Relaxed crystal structures

Ti8Pb (I4/mmm), relaxed in r2SCAN:
{"group": "I4/mmm", "cell": {"a": 9.15, "c": 3.87}, "sites": [["Ti", "8h", 0.3271, 0.3271, 0], ["Ti", "8i", 0.3398, 0, 0], ["Pb", "2a", 0, 0, 0]]}

Mg8Pb (I4/mmm), relaxed in r2SCAN:
{"group": "I4/mmm", "cell": {"a": 9.64, "c": 4.471}, "sites": [["Mg", "8h", 0.3315, 0.3315, 0], ["Mg", "8i", 0.3352, 0, 0], ["Pb", "2a", 0, 0, 0]]}

Li8Au (I4/mmm), relaxed in PBEsol:
{"group": "I4/mmm", "cell": {"a": 8.725, "c": 4.143}, "sites": [["Li", "8h", 0.3463, 0.3463, 0], ["Li", "8i", 0.319, 0, 0], ["Au", "2a", 0, 0, 0]]}
